Relaxed structures from a DFT study of an adlayer of PF3 on Co/Si-terminated CoSi(100)

They can include metastable forms and reference structures, such as a clean host or a free molecule. Learned potentials proposed many of the starting structures, and made any amorphous part.

A slab (Co48F3PSi48), relaxed in rev-vdW-DF2 with the first 48 atoms held:
100
Lattice="12.4992 0 0 -3.1248 9.3744 0 0 0 25" pbc="T T F"
Co 0 2.219 6
Co 6.25 2.219 6
Co 3.125 5.344 6
Co 9.374 5.344 6
Co 0 8.469 6
Co 6.25 8.469 6
Si 0.983 0 6.055
Si 7.232 0 6.055
Si 4.107 3.125 6.055
Si 10.357 3.125 6.055
Si 0.983 6.25 6.055
Si 7.232 6.25 6.055
Si 4.687 0.58 6.874
Si 10.937 0.58 6.874
Co 2.468 1.562 6.929
Co 8.718 1.562 6.929
Si 1.562 3.704 6.874
Si 7.812 3.704 6.874
Co -0.657 4.687 6.929
Co 5.593 4.687 6.929
Si -1.562 6.829 6.874
Si 4.687 6.829 6.874
Co 2.468 7.812 6.929
Co 8.718 7.812 6.929
Co 4.687 2.468 8.21
Co 10.937 2.468 8.21
Co 1.562 5.593 8.21
Co 7.812 5.593 8.21
Co -1.562 8.718 8.21
Co 4.687 8.718 8.21
Si 0.58 1.562 8.264
Si 6.829 1.562 8.264
Si 3.704 4.687 8.264
Si 9.954 4.687 8.264
Si 0.58 7.812 8.264
Si 6.829 7.812 8.264
Co 5.344 0 9.139
Co 11.594 0 9.139
Si 3.125 0.983 9.084
Si 9.374 0.983 9.084
Co 2.219 3.125 9.139
Co 8.469 3.125 9.139
Si 0 4.107 9.084
Si 6.25 4.107 9.084
Co -0.906 6.25 9.139
Co 5.344 6.25 9.139
Si 3.125 7.232 9.084
Si 9.374 7.232 9.084
Co 0.016 2.217 10.421
Co 6.261 2.215 10.428
Co 3.137 5.342 10.427
Co 9.387 5.354 10.432
Co 0.015 8.463 10.423
Co 6.26 8.464 10.422
Si 0.985 0.004 10.489
Si 4.107 3.124 10.493
Si 10.36 3.126 10.484
Si 0.986 6.248 10.494
Si 7.234 6.253 10.5
Si 4.107 9.368 10.494
Si 4.692 0.568 11.305
Si 10.95 0.574 11.301
Co 2.485 1.537 11.308
Co 8.729 1.539 11.3
Si 1.57 3.693 11.304
Si 7.817 3.695 11.306
Co -0.64 4.657 11.311
Co 5.61 4.661 11.313
Si -1.546 6.816 11.3
Si 4.696 6.82 11.305
Co 2.491 7.786 11.316
Co 8.718 7.816 11.352
Co 4.729 2.488 12.61
Co 10.977 2.467 12.592
Co 1.606 5.612 12.612
Co 7.861 5.607 12.62
Co -1.513 8.73 12.592
Co 4.746 8.742 12.622
Si 6.849 1.547 12.835
Si 9.991 4.649 12.845
Si 3.731 4.668 12.848
Si 0.608 7.793 12.845
Si 0.607 1.532 12.854
Si 6.86 7.782 12.857
Si 9.452 0.947 13.441
Co 2.205 3.07 13.408
Co 8.464 3.063 13.418
Co -0.909 6.189 13.407
Co 5.337 6.196 13.408
Co 2.211 9.32 13.411
Si 3.216 0.945 13.472
Si 0.094 4.057 13.469
Si 6.344 4.067 13.475
Si 3.225 7.193 13.475
Si 9.487 7.164 13.466
Co 8.501 9.279 13.537
P 11.738 0.045 15.587
F 11.464 1.441 16.287
F -2.531 9.092 16.34
F 7.655 8.548 16.498

A slab (Co48F3PSi48), relaxed in rev-vdW-DF2 with the first 48 atoms held:
100
Lattice="12.4992 0 0 -3.1248 9.3744 0 0 0 25" pbc="T T F"
Co 0 2.219 6
Co 6.25 2.219 6
Co 3.125 5.344 6
Co 9.374 5.344 6
Co 0 8.469 6
Co 6.25 8.469 6
Si 0.983 0 6.055
Si 7.232 0 6.055
Si 4.107 3.125 6.055
Si 10.357 3.125 6.055
Si 0.983 6.25 6.055
Si 7.232 6.25 6.055
Si 4.687 0.58 6.874
Si 10.937 0.58 6.874
Co 2.468 1.562 6.929
Co 8.718 1.562 6.929
Si 1.562 3.704 6.874
Si 7.812 3.704 6.874
Co -0.657 4.687 6.929
Co 5.593 4.687 6.929
Si -1.562 6.829 6.874
Si 4.687 6.829 6.874
Co 2.468 7.812 6.929
Co 8.718 7.812 6.929
Co 4.687 2.468 8.21
Co 10.937 2.468 8.21
Co 1.562 5.593 8.21
Co 7.812 5.593 8.21
Co -1.562 8.718 8.21
Co 4.687 8.718 8.21
Si 0.58 1.562 8.264
Si 6.829 1.562 8.264
Si 3.704 4.687 8.264
Si 9.954 4.687 8.264
Si 0.58 7.812 8.264
Si 6.829 7.812 8.264
Co 5.344 0 9.139
Co 11.594 0 9.139
Si 3.125 0.983 9.084
Si 9.374 0.983 9.084
Co 2.219 3.125 9.139
Co 8.469 3.125 9.139
Si 0 4.107 9.084
Si 6.25 4.107 9.084
Co -0.906 6.25 9.139
Co 5.344 6.25 9.139
Si 3.125 7.232 9.084
Si 9.374 7.232 9.084
Co 0.015 2.214 10.423
Co 6.26 2.215 10.422
Co 3.136 5.34 10.428
Co 9.39 5.342 10.421
Co 0.013 8.467 10.427
Co 6.262 8.479 10.432
Si 7.234 0.003 10.5
Si 4.107 3.119 10.494
Si 10.36 3.129 10.489
Si 0.982 6.248 10.493
Si 7.235 6.251 10.484
Si -2.139 9.373 10.494
Si 4.696 0.57 11.305
Si 10.954 0.566 11.3
Co 2.491 1.536 11.316
Si 1.567 3.692 11.305
Si 7.825 3.699 11.301
Co -0.64 4.662 11.308
Co 5.604 4.663 11.3
Si -1.555 6.818 11.304
Si 4.693 6.82 11.306
Co 2.485 7.785 11.313
Co 8.735 7.782 11.311
Co 8.718 1.566 11.352
Co 4.746 2.493 12.623
Co 10.987 2.48 12.592
Co 1.604 5.613 12.61
Co 7.852 5.592 12.592
Co -1.519 8.736 12.612
Co 4.736 8.732 12.62
Si 0.608 1.543 12.845
Si 3.725 4.672 12.835
Si 0.607 7.793 12.848
Si 6.867 7.774 12.845
Si 6.86 1.532 12.858
Si 9.982 4.657 12.854
Co 2.211 3.071 13.411
Si 6.327 4.072 13.441
Co -0.92 6.195 13.408
Co 5.339 6.187 13.418
Co 2.212 9.321 13.408
Co 8.466 9.314 13.407
Si 3.225 0.943 13.475
Si 9.487 0.914 13.466
Co 8.501 3.03 13.537
Si 0.091 4.07 13.472
Si 3.219 7.191 13.475
Si 9.469 7.182 13.47
P 8.618 3.17 15.587
F 9.977 2.849 16.334
F 8.34 4.563 16.29
F 7.668 2.292 16.501

A slab (Co48F6P2Si48), relaxed in rev-vdW-DF2 with the first 48 atoms held:
104
Lattice="12.4992 0 0 -3.1248 9.3744 0 0 0 25" pbc="T T F"
Co 0 2.219 6
Co 6.25 2.219 6
Co 3.125 5.344 6
Co 9.374 5.344 6
Co 0 8.469 6
Co 6.25 8.469 6
Si 0.983 0 6.055
Si 7.232 0 6.055
Si 4.107 3.125 6.055
Si 10.357 3.125 6.055
Si 0.983 6.25 6.055
Si 7.232 6.25 6.055
Si 4.687 0.58 6.874
Si 10.937 0.58 6.874
Co 2.468 1.562 6.929
Co 8.718 1.562 6.929
Si 1.562 3.704 6.874
Si 7.812 3.704 6.874
Co -0.657 4.687 6.929
Co 5.593 4.687 6.929
Si -1.562 6.829 6.874
Si 4.687 6.829 6.874
Co 2.468 7.812 6.929
Co 8.718 7.812 6.929
Co 4.687 2.468 8.21
Co 10.937 2.468 8.21
Co 1.562 5.593 8.21
Co 7.812 5.593 8.21
Co -1.562 8.718 8.21
Co 4.687 8.718 8.21
Si 0.58 1.562 8.264
Si 6.829 1.562 8.264
Si 3.704 4.687 8.264
Si 9.954 4.687 8.264
Si 0.58 7.812 8.264
Si 6.829 7.812 8.264
Co 5.344 0 9.139
Co 11.594 0 9.139
Si 3.125 0.983 9.084
Si 9.374 0.983 9.084
Co 2.219 3.125 9.139
Co 8.469 3.125 9.139
Si 0 4.107 9.084
Si 6.25 4.107 9.084
Co -0.906 6.25 9.139
Co 5.344 6.25 9.139
Si 3.125 7.232 9.084
Si 9.374 7.232 9.084
Co 0.014 2.212 10.424
Co 6.263 2.215 10.416
Co 9.39 5.342 10.422
Co 3.138 5.352 10.434
Co 0.011 8.464 10.422
Co 6.266 8.476 10.428
Si 7.236 0.01 10.496
Si 4.11 3.12 10.486
Si 10.358 3.128 10.489
Si 0.984 6.252 10.499
Si 7.237 6.251 10.485
Si -2.14 9.368 10.495
Si 4.703 0.573 11.304
Si 10.95 0.564 11.302
Co 2.485 1.538 11.302
Si 1.566 3.692 11.307
Si 7.824 3.695 11.303
Co -0.64 4.661 11.307
Co 5.604 4.658 11.3
Si -1.554 6.818 11.303
Si 4.704 6.816 11.302
Co 8.74 7.782 11.314
Co 8.714 1.567 11.351
Co 2.469 7.815 11.351
Co 4.74 2.466 12.606
Co 10.983 2.478 12.591
Co 1.607 5.604 12.618
Co 7.847 5.59 12.592
Co -1.508 8.74 12.623
Co 4.737 8.722 12.602
Si 0.599 1.548 12.842
Si 3.735 4.65 12.845
Si 6.855 1.515 12.883
Si 9.978 4.658 12.853
Si 0.605 7.777 12.854
Si 6.864 7.775 12.851
Si 3.2 0.945 13.438
Co 2.212 3.062 13.421
Si 6.325 4.055 13.437
Co -0.923 6.192 13.407
Co 5.344 6.178 13.418
Co 8.462 9.314 13.41
Si 9.478 0.915 13.466
Co 8.495 3.034 13.54
Si 0.087 4.065 13.471
Si 3.236 7.154 13.462
Si 9.469 7.179 13.469
Co 2.24 9.265 13.548
P 8.69 3.237 15.582
P 2.263 9.3 15.608
F 8.456 4.657 16.242
F 10.073 2.922 16.284
F 5.015 1.259 16.373
F 1.296 8.335 16.41
F 3.59 8.97 16.401
F 7.768 2.406 16.562

A slab (Co48F6P2Si48), relaxed in rev-vdW-DF2 with the first 48 atoms held:
104
Lattice="12.4992 0 0 -3.1248 9.3744 0 0 0 25" pbc="T T F"
Co 0 2.219 6
Co 6.25 2.219 6
Co 3.125 5.344 6
Co 9.374 5.344 6
Co 0 8.469 6
Co 6.25 8.469 6
Si 0.983 0 6.055
Si 7.232 0 6.055
Si 4.107 3.125 6.055
Si 10.357 3.125 6.055
Si 0.983 6.25 6.055
Si 7.232 6.25 6.055
Si 4.687 0.58 6.874
Si 10.937 0.58 6.874
Co 2.468 1.562 6.929
Co 8.718 1.562 6.929
Si 1.562 3.704 6.874
Si 7.812 3.704 6.874
Co -0.657 4.687 6.929
Co 5.593 4.687 6.929
Si -1.562 6.829 6.874
Si 4.687 6.829 6.874
Co 2.468 7.812 6.929
Co 8.718 7.812 6.929
Co 4.687 2.468 8.21
Co 10.937 2.468 8.21
Co 1.562 5.593 8.21
Co 7.812 5.593 8.21
Co -1.562 8.718 8.21
Co 4.687 8.718 8.21
Si 0.58 1.562 8.264
Si 6.829 1.562 8.264
Si 3.704 4.687 8.264
Si 9.954 4.687 8.264
Si 0.58 7.812 8.264
Si 6.829 7.812 8.264
Co 5.344 0 9.139
Co 11.594 0 9.139
Si 3.125 0.983 9.084
Si 9.374 0.983 9.084
Co 2.219 3.125 9.139
Co 8.469 3.125 9.139
Si 0 4.107 9.084
Si 6.25 4.107 9.084
Co -0.906 6.25 9.139
Co 5.344 6.25 9.139
Si 3.125 7.232 9.084
Si 9.374 7.232 9.084
Co 0.013 2.215 10.416
Co 6.264 2.212 10.424
Co 3.14 5.342 10.422
Co 9.387 5.352 10.434
Co 0.016 8.476 10.428
Co 6.26 8.464 10.422
Si 0.986 0.01 10.497
Si 4.108 3.128 10.489
Si 10.359 3.121 10.486
Si 0.987 6.251 10.485
Si 7.234 6.252 10.499
Si 4.109 9.368 10.495
Si 4.7 0.564 11.302
Si 10.953 0.573 11.304
Co 8.734 1.538 11.302
Si 1.574 3.695 11.303
Si 7.815 3.692 11.306
Co -0.646 4.658 11.3
Co 5.61 4.661 11.307
Si -1.545 6.817 11.302
Si 4.696 6.818 11.303
Co 2.49 7.782 11.314
Co 2.464 1.567 11.352
Co 8.718 7.815 11.351
Co 4.733 2.478 12.591
Co 10.989 2.467 12.606
Co 1.597 5.59 12.593
Co 7.856 5.605 12.618
Co -1.513 8.722 12.602
Co 4.741 8.74 12.623
Si 6.849 1.548 12.842
Si 9.985 4.651 12.846
Si 0.605 1.515 12.883
Si 3.728 4.658 12.854
Si 0.614 7.775 12.851
Si 6.854 7.777 12.855
Si 9.449 0.945 13.438
Co 8.461 3.062 13.421
Si 0.075 4.056 13.437
Co -0.906 6.179 13.418
Co 5.326 6.192 13.407
Co 2.212 9.314 13.41
Si 3.229 0.915 13.466
Co 2.245 3.033 13.541
Si 6.337 4.065 13.471
Si 3.22 7.179 13.469
Si 9.485 7.154 13.463
Co 8.489 9.265 13.549
P 2.44 3.226 15.585
P 8.507 9.307 15.609
F 3.838 2.957 16.276
F 2.154 4.628 16.262
F 11.289 1.279 16.367
F 7.513 8.37 16.411
F -2.678 8.947 16.41
F 1.556 2.347 16.558

A slab (Co48F6P2Si48), relaxed in rev-vdW-DF2 with the first 48 atoms held:
104
Lattice="12.4992 0 0 -3.1248 9.3744 0 0 0 25" pbc="T T F"
Co 0 2.219 6
Co 6.25 2.219 6
Co 3.125 5.344 6
Co 9.374 5.344 6
Co 0 8.469 6
Co 6.25 8.469 6
Si 0.983 0 6.055
Si 7.232 0 6.055
Si 4.107 3.125 6.055
Si 10.357 3.125 6.055
Si 0.983 6.25 6.055
Si 7.232 6.25 6.055
Si 4.687 0.58 6.874
Si 10.937 0.58 6.874
Co 2.468 1.562 6.929
Co 8.718 1.562 6.929
Si 1.562 3.704 6.874
Si 7.812 3.704 6.874
Co -0.657 4.687 6.929
Co 5.593 4.687 6.929
Si -1.562 6.829 6.874
Si 4.687 6.829 6.874
Co 2.468 7.812 6.929
Co 8.718 7.812 6.929
Co 4.687 2.468 8.21
Co 10.937 2.468 8.21
Co 1.562 5.593 8.21
Co 7.812 5.593 8.21
Co -1.562 8.718 8.21
Co 4.687 8.718 8.21
Si 0.58 1.562 8.264
Si 6.829 1.562 8.264
Si 3.704 4.687 8.264
Si 9.954 4.687 8.264
Si 0.58 7.812 8.264
Si 6.829 7.812 8.264
Co 5.344 0 9.139
Co 11.594 0 9.139
Si 3.125 0.983 9.084
Si 9.374 0.983 9.084
Co 2.219 3.125 9.139
Co 8.469 3.125 9.139
Si 0 4.107 9.084
Si 6.25 4.107 9.084
Co -0.906 6.25 9.139
Co 5.344 6.25 9.139
Si 3.125 7.232 9.084
Si 9.374 7.232 9.084
Co 0.013 2.215 10.416
Co 6.264 2.212 10.424
Co 3.14 5.342 10.422
Co 9.387 5.352 10.434
Co 0.016 8.476 10.428
Co 6.26 8.464 10.422
Si 0.986 0.01 10.497
Si 4.108 3.128 10.489
Si 10.359 3.121 10.486
Si 0.987 6.251 10.485
Si 7.234 6.253 10.499
Si 4.109 9.368 10.495
Si 4.7 0.564 11.302
Si 10.953 0.573 11.304
Co 8.734 1.539 11.302
Si 1.574 3.696 11.303
Si 7.815 3.692 11.307
Co -0.646 4.658 11.3
Co 5.61 4.661 11.307
Si -1.545 6.817 11.302
Si 4.696 6.819 11.303
Co 2.49 7.782 11.314
Co 2.464 1.567 11.351
Co 8.719 7.815 11.351
Co 4.733 2.478 12.591
Co 10.989 2.467 12.606
Co 1.597 5.591 12.592
Co 7.856 5.605 12.619
Co -1.513 8.723 12.602
Co 4.742 8.74 12.623
Si 6.849 1.548 12.842
Si 9.985 4.651 12.845
Si 0.606 1.516 12.883
Si 3.729 4.659 12.851
Si 0.614 7.776 12.851
Si 6.855 7.778 12.855
Si 9.449 0.945 13.438
Co 8.461 3.062 13.421
Si 0.076 4.056 13.437
Co -0.906 6.178 13.418
Co 5.327 6.192 13.407
Co 2.212 9.314 13.41
Si 3.229 0.916 13.467
Co 2.246 3.035 13.54
Si 6.337 4.065 13.471
Si 3.22 7.179 13.469
Si 9.485 7.155 13.463
Co 8.49 9.267 13.548
P 2.451 3.245 15.581
P 8.513 9.312 15.608
F 2.195 4.661 16.241
F 3.847 2.958 16.27
F 11.286 1.282 16.363
F 7.533 8.367 16.416
F -2.664 8.968 16.404
F 1.554 2.397 16.57

A slab (Co48F6P2Si48), relaxed in rev-vdW-DF2 with the first 48 atoms held:
104
Lattice="12.4992 0 0 -3.1248 9.3744 0 0 0 25" pbc="T T F"
Co 0 2.219 6
Co 6.25 2.219 6
Co 3.125 5.344 6
Co 9.374 5.344 6
Co 0 8.469 6
Co 6.25 8.469 6
Si 0.983 0 6.055
Si 7.232 0 6.055
Si 4.107 3.125 6.055
Si 10.357 3.125 6.055
Si 0.983 6.25 6.055
Si 7.232 6.25 6.055
Si 4.687 0.58 6.874
Si 10.937 0.58 6.874
Co 2.468 1.562 6.929
Co 8.718 1.562 6.929
Si 1.562 3.704 6.874
Si 7.812 3.704 6.874
Co -0.657 4.687 6.929
Co 5.593 4.687 6.929
Si -1.562 6.829 6.874
Si 4.687 6.829 6.874
Co 2.468 7.812 6.929
Co 8.718 7.812 6.929
Co 4.687 2.468 8.21
Co 10.937 2.468 8.21
Co 1.562 5.593 8.21
Co 7.812 5.593 8.21
Co -1.562 8.718 8.21
Co 4.687 8.718 8.21
Si 0.58 1.562 8.264
Si 6.829 1.562 8.264
Si 3.704 4.687 8.264
Si 9.954 4.687 8.264
Si 0.58 7.812 8.264
Si 6.829 7.812 8.264
Co 5.344 0 9.139
Co 11.594 0 9.139
Si 3.125 0.983 9.084
Si 9.374 0.983 9.084
Co 2.219 3.125 9.139
Co 8.469 3.125 9.139
Si 0 4.107 9.084
Si 6.25 4.107 9.084
Co -0.906 6.25 9.139
Co 5.344 6.25 9.139
Si 3.125 7.232 9.084
Si 9.374 7.232 9.084
Co 0.014 2.212 10.424
Co 6.263 2.215 10.416
Co 9.39 5.342 10.422
Co 3.138 5.352 10.434
Co 0.011 8.464 10.422
Co 6.266 8.476 10.428
Si 7.236 0.01 10.496
Si 4.11 3.12 10.486
Si 10.358 3.128 10.489
Si 0.984 6.252 10.499
Si 7.237 6.251 10.485
Si -2.14 9.368 10.495
Si 4.703 0.573 11.304
Si 10.95 0.565 11.302
Co 2.485 1.538 11.302
Si 1.566 3.692 11.307
Si 7.824 3.696 11.303
Co -0.64 4.661 11.307
Co 5.604 4.658 11.3
Si -1.554 6.819 11.303
Si 4.704 6.817 11.302
Co 8.74 7.782 11.314
Co 8.714 1.568 11.351
Co 2.469 7.815 11.351
Co 4.739 2.467 12.606
Co 10.982 2.478 12.592
Co 1.607 5.605 12.619
Co 7.847 5.591 12.592
Co -1.508 8.74 12.623
Co 4.737 8.723 12.601
Si 0.599 1.547 12.842
Si 3.735 4.651 12.845
Si 6.856 1.516 12.883
Si 9.978 4.658 12.851
Si 0.605 7.778 12.856
Si 6.864 7.776 12.851
Si 3.2 0.945 13.439
Co 2.212 3.062 13.422
Si 6.325 4.056 13.437
Co -0.923 6.193 13.407
Co 5.344 6.179 13.418
Co 8.461 9.314 13.411
Si 9.478 0.917 13.467
Co 8.495 3.036 13.54
Si 0.087 4.065 13.471
Si 3.236 7.155 13.462
Si 9.469 7.179 13.469
Co 2.241 9.266 13.547
P 8.689 3.253 15.582
P 2.276 9.306 15.607
F 8.51 4.691 16.222
F 10.056 2.892 16.294
F 5.006 1.259 16.372
F 1.338 8.323 16.421
F 3.617 9.008 16.39
F 7.728 2.475 16.566

A slab (Co48F9P3Si48), relaxed in rev-vdW-DF2 with the first 48 atoms held:
108
Lattice="12.4992 0 0 -3.1248 9.3744 0 0 0 25" pbc="T T F"
Co 0 2.219 6
Co 6.25 2.219 6
Co 3.125 5.344 6
Co 9.374 5.344 6
Co 0 8.469 6
Co 6.25 8.469 6
Si 0.983 0 6.055
Si 7.232 0 6.055
Si 4.107 3.125 6.055
Si 10.357 3.125 6.055
Si 0.983 6.25 6.055
Si 7.232 6.25 6.055
Si 4.687 0.58 6.874
Si 10.937 0.58 6.874
Co 2.468 1.562 6.929
Co 8.718 1.562 6.929
Si 1.562 3.704 6.874
Si 7.812 3.704 6.874
Co -0.657 4.687 6.929
Co 5.593 4.687 6.929
Si -1.562 6.829 6.874
Si 4.687 6.829 6.874
Co 2.468 7.812 6.929
Co 8.718 7.812 6.929
Co 4.687 2.468 8.21
Co 10.937 2.468 8.21
Co 1.562 5.593 8.21
Co 7.812 5.593 8.21
Co -1.562 8.718 8.21
Co 4.687 8.718 8.21
Si 0.58 1.562 8.264
Si 6.829 1.562 8.264
Si 3.704 4.687 8.264
Si 9.954 4.687 8.264
Si 0.58 7.812 8.264
Si 6.829 7.812 8.264
Co 5.344 0 9.139
Co 11.594 0 9.139
Si 3.125 0.983 9.084
Si 9.374 0.983 9.084
Co 2.219 3.125 9.139
Co 8.469 3.125 9.139
Si 0 4.107 9.084
Si 6.25 4.107 9.084
Co -0.906 6.25 9.139
Co 5.344 6.25 9.139
Si 3.125 7.232 9.084
Si 9.374 7.232 9.084
Co 0.013 2.228 10.423
Co 6.264 2.211 10.423
Co 3.14 5.339 10.42
Co 9.383 5.349 10.428
Co 0.019 8.476 10.425
Co 6.258 8.463 10.422
Si 0.988 0.013 10.491
Si 4.11 3.126 10.489
Si 10.359 3.127 10.493
Si 7.232 6.249 10.501
Si 0.987 6.257 10.484
Si 4.107 9.367 10.495
Si 4.699 0.56 11.303
Si 10.95 0.574 11.302
Co 8.733 1.535 11.301
Si 1.582 3.696 11.295
Si 7.817 3.691 11.305
Co -0.666 4.69 11.344
Co 5.614 4.66 11.308
Si -1.541 6.82 11.297
Si 4.693 6.817 11.302
Co 2.488 7.781 11.311
Co 8.71 7.819 11.338
Co 2.461 1.565 11.355
Co 4.729 2.473 12.592
Co 10.987 2.458 12.614
Co 1.595 5.583 12.583
Co 7.863 5.603 12.63
Co -1.519 8.695 12.59
Co 4.736 8.735 12.624
Si 6.843 1.542 12.849
Si 3.726 4.659 12.846
Si 0.613 1.497 12.884
Si 9.981 4.633 12.871
Si 0.608 7.757 12.873
Si 6.849 7.779 12.867
Si 9.445 0.934 13.433
Co 8.457 3.054 13.416
Si 0.095 4.015 13.425
Co 5.322 6.188 13.405
Si 9.457 7.156 13.421
Co 2.2 9.309 13.412
Si 3.221 0.902 13.464
Co 2.245 3.035 13.544
Si 6.335 4.057 13.466
Si 3.211 7.177 13.468
Co 8.497 9.259 13.55
Co -0.888 6.12 13.558
P 11.689 0.027 15.604
P 2.556 3.251 15.576
P -0.866 6.189 15.621
F 3.906 2.741 16.227
F 2.592 4.71 16.191
F 11.266 1.383 16.301
F 10.259 6.292 16.405
F -0.111 7.368 16.354
F -2.56 9.207 16.358
F -0.264 4.999 16.476
F 7.689 8.433 16.495
F 1.565 2.604 16.619

A slab (Co48F9P3Si48), relaxed in rev-vdW-DF2 with the first 48 atoms held:
108
Lattice="12.4992 0 0 -3.1248 9.3744 0 0 0 25" pbc="T T F"
Co 0 2.219 6
Co 6.25 2.219 6
Co 3.125 5.344 6
Co 9.374 5.344 6
Co 0 8.469 6
Co 6.25 8.469 6
Si 0.983 0 6.055
Si 7.232 0 6.055
Si 4.107 3.125 6.055
Si 10.357 3.125 6.055
Si 0.983 6.25 6.055
Si 7.232 6.25 6.055
Si 4.687 0.58 6.874
Si 10.937 0.58 6.874
Co 2.468 1.562 6.929
Co 8.718 1.562 6.929
Si 1.562 3.704 6.874
Si 7.812 3.704 6.874
Co -0.657 4.687 6.929
Co 5.593 4.687 6.929
Si -1.562 6.829 6.874
Si 4.687 6.829 6.874
Co 2.468 7.812 6.929
Co 8.718 7.812 6.929
Co 4.687 2.468 8.21
Co 10.937 2.468 8.21
Co 1.562 5.593 8.21
Co 7.812 5.593 8.21
Co -1.562 8.718 8.21
Co 4.687 8.718 8.21
Si 0.58 1.562 8.264
Si 6.829 1.562 8.264
Si 3.704 4.687 8.264
Si 9.954 4.687 8.264
Si 0.58 7.812 8.264
Si 6.829 7.812 8.264
Co 5.344 0 9.139
Co 11.594 0 9.139
Si 3.125 0.983 9.084
Si 9.374 0.983 9.084
Co 2.219 3.125 9.139
Co 8.469 3.125 9.139
Si 0 4.107 9.084
Si 6.25 4.107 9.084
Co -0.906 6.25 9.139
Co 5.344 6.25 9.139
Si 3.125 7.232 9.084
Si 9.374 7.232 9.084
Co 0.013 2.228 10.423
Co 6.263 2.211 10.423
Co 3.14 5.339 10.42
Co 9.383 5.349 10.428
Co 0.019 8.476 10.425
Co 6.258 8.463 10.422
Si 0.988 0.013 10.491
Si 4.11 3.126 10.49
Si 10.359 3.127 10.493
Si 7.232 6.249 10.501
Si 0.987 6.257 10.484
Si 4.108 9.367 10.495
Si 4.699 0.561 11.303
Si 10.95 0.574 11.302
Co 8.733 1.536 11.301
Si 1.582 3.695 11.296
Si 7.817 3.691 11.305
Co -0.666 4.69 11.344
Co 5.615 4.66 11.308
Si -1.542 6.82 11.297
Si 4.693 6.816 11.303
Co 2.489 7.781 11.311
Co 8.71 7.819 11.338
Co 2.462 1.565 11.354
Co 4.729 2.474 12.592
Co 10.987 2.459 12.614
Co 1.595 5.583 12.583
Co 7.863 5.603 12.631
Co -1.519 8.696 12.59
Co 4.736 8.735 12.624
Si 6.844 1.543 12.849
Si 3.726 4.659 12.847
Si 0.612 1.498 12.884
Si 9.982 4.634 12.871
Si 0.609 7.758 12.872
Si 6.849 7.779 12.866
Si 9.445 0.935 13.432
Co 8.457 3.055 13.417
Si 0.095 4.016 13.426
Co 5.322 6.188 13.406
Si 9.457 7.156 13.422
Co 2.2 9.309 13.411
Si 3.221 0.901 13.463
Co 2.245 3.034 13.544
Si 6.336 4.057 13.466
Si 3.211 7.177 13.468
Co -0.886 6.122 13.558
Co 8.496 9.259 13.551
P 11.675 0.026 15.606
P 2.552 3.238 15.578
P -0.864 6.201 15.621
F 3.889 2.703 16.235
F 2.609 4.694 16.2
F 11.251 1.383 16.3
F -0.136 7.401 16.346
F 10.259 6.277 16.405
F -2.582 9.2 16.372
F -0.234 5.031 16.483
F 7.663 8.434 16.488
F 1.544 2.603 16.613

A slab (Co48F9P3Si48), relaxed in rev-vdW-DF2 with the first 48 atoms held:
108
Lattice="12.4992 0 0 -3.1248 9.3744 0 0 0 25" pbc="T T F"
Co 0 2.219 6
Co 6.25 2.219 6
Co 3.125 5.344 6
Co 9.374 5.344 6
Co 0 8.469 6
Co 6.25 8.469 6
Si 0.983 0 6.055
Si 7.232 0 6.055
Si 4.107 3.125 6.055
Si 10.357 3.125 6.055
Si 0.983 6.25 6.055
Si 7.232 6.25 6.055
Si 4.687 0.58 6.874
Si 10.937 0.58 6.874
Co 2.468 1.562 6.929
Co 8.718 1.562 6.929
Si 1.562 3.704 6.874
Si 7.812 3.704 6.874
Co -0.657 4.687 6.929
Co 5.593 4.687 6.929
Si -1.562 6.829 6.874
Si 4.687 6.829 6.874
Co 2.468 7.812 6.929
Co 8.718 7.812 6.929
Co 4.687 2.468 8.21
Co 10.937 2.468 8.21
Co 1.562 5.593 8.21
Co 7.812 5.593 8.21
Co -1.562 8.718 8.21
Co 4.687 8.718 8.21
Si 0.58 1.562 8.264
Si 6.829 1.562 8.264
Si 3.704 4.687 8.264
Si 9.954 4.687 8.264
Si 0.58 7.812 8.264
Si 6.829 7.812 8.264
Co 5.344 0 9.139
Co 11.594 0 9.139
Si 3.125 0.983 9.084
Si 9.374 0.983 9.084
Co 2.219 3.125 9.139
Co 8.469 3.125 9.139
Si 0 4.107 9.084
Si 6.25 4.107 9.084
Co -0.906 6.25 9.139
Co 5.344 6.25 9.139
Si 3.125 7.232 9.084
Si 9.374 7.232 9.084
Co 0.019 2.227 10.425
Co 6.26 2.213 10.423
Co 3.137 5.336 10.424
Co 9.386 5.352 10.424
Co 0.017 8.463 10.418
Co 6.257 8.474 10.428
Si 0.988 0.007 10.482
Si 7.232 0 10.503
Si 4.108 3.117 10.495
Si 10.362 3.138 10.49
Si 0.985 6.251 10.492
Si 7.234 6.252 10.494
Si 4.694 0.566 11.303
Si 10.955 0.573 11.295
Co 2.49 1.531 11.31
Co 8.711 1.568 11.345
Si 1.577 3.688 11.301
Si 7.827 3.697 11.304
Co 5.608 4.661 11.298
Si -1.543 6.817 11.297
Si 4.691 6.817 11.304
Co 2.49 7.784 11.309
Co 8.708 7.817 11.343
Co -0.662 4.689 11.35
Co 4.736 2.485 12.623
Co 10.979 2.451 12.589
Co 1.602 5.601 12.601
Co 7.861 5.583 12.617
Co -1.525 8.704 12.577
Co 4.741 8.729 12.633
Si 3.719 4.668 12.849
Si 0.611 1.512 12.862
Si 6.851 1.528 12.873
Si 9.984 4.622 12.885
Si 0.599 7.78 12.851
Si 6.858 7.76 12.868
Si 9.468 0.904 13.435
Co 2.202 3.059 13.409
Si 6.316 4.06 13.423
Co 5.331 6.18 13.414
Si 9.462 7.146 13.424
Co 2.197 9.312 13.405
Si 3.212 0.925 13.466
Si 0.098 4.024 13.453
Co -0.891 6.149 13.548
Si 3.211 7.183 13.466
Co 8.501 9.261 13.546
Co 8.493 3.005 13.561
P 8.524 3.161 15.618
P -0.678 6.306 15.602
P 8.68 9.367 15.595
F 0.064 7.571 16.199
F 9.859 3.581 16.349
F 7.576 4.204 16.343
F -2.389 9.251 16.259
F 11.351 1.3 16.356
F 0.115 5.217 16.433
F 8.166 1.912 16.522
F -1.963 6.367 16.523
F 7.925 8.325 16.511
